Relaxed crystal structures

PdInSe2 (R-3m), relaxed in r2SCAN:
{"group": "R-3m", "cell": {"a": 3.907, "c": 18.956}, "sites": [["Pd", "3a", 0, 0, 0], ["In", "3b", 0, 0, 0.5], ["Se", "6c", 0, 0, 0.2584]]}

AuInSe2 (R-3m), relaxed in r2SCAN:
{"group": "R-3m", "cell": {"a": 4.074, "c": 23.021}, "sites": [["Au", "3a", 0, 0, 0], ["In", "3b", 0, 0, 0.5], ["Se", "6c", 0, 0, 0.1043]]}

HgInS2 (R-3m), relaxed in r2SCAN:
{"group": "R-3m", "cell": {"a": 3.871, "c": 19.976}, "sites": [["Hg", "3a", 0, 0, 0], ["In", "3b", 0, 0, 0.5], ["S", "6c", 0, 0, 0.2407]]}

InTiS2 (R-3m), relaxed in r2SCAN:
{"group": "R-3m", "cell": {"a": 3.388, "c": 25.78}, "sites": [["In", "3a", 0, 0, 0], ["Ti", "3b", 0, 0, 0.5], ["S", "6c", 0, 0, 0.1111]]}

InCrS2 (P2/c), relaxed in r2SCAN:
{"group": "P2/c", "cell": {"a": 8.016, "b": 3.511, "c": 5.968, "beta": 104.29}, "sites": [["In", "2e", 0, 0.0482, 0.25], ["Cr", "2f", 0.5, 0.7709, 0.25], ["S", "4g", 0.3312, 0.2695, 0.3606]]}

InTiS2 (R-3m), no spin, relaxed in r2SCAN:
{"group": "R-3m", "cell": {"a": 3.387, "c": 25.788}, "sites": [["In", "3a", 0, 0, 0], ["Ti", "3b", 0, 0, 0.5], ["S", "6c", 0, 0, 0.1111]]}

AuInTe2 (R-3m), relaxed in r2SCAN:
{"group": "R-3m", "cell": {"a": 4.405, "c": 24.751}, "sites": [["Au", "3a", 0, 0, 0], ["In", "3b", 0, 0, 0.5], ["Te", "6c", 0, 0, 0.1037]]}

AuInS2 (R-3m), relaxed in r2SCAN:
{"group": "R-3m", "cell": {"a": 3.816, "c": 18.67}, "sites": [["Au", "3a", 0, 0, 0], ["In", "3b", 0, 0, 0.5], ["S", "6c", 0, 0, 0.2482]]}

Pd2InSe (Fm-3m), relaxed in r2SCAN:
{"group": "Fm-3m", "cell": {"a": 6.546}, "sites": [["Pd", "8c", 0.25, 0.25, 0.25], ["In", "4a", 0, 0, 0], ["Se", "4b", 0.5, 0.5, 0.5]]}

AuInS2 (R-3m), relaxed in r2SCAN:
{"group": "R-3m", "cell": {"a": 3.882, "c": 21.91}, "sites": [["Au", "3a", 0, 0, 0], ["In", "3b", 0, 0, 0.5], ["S", "6c", 0, 0, 0.1042]]}
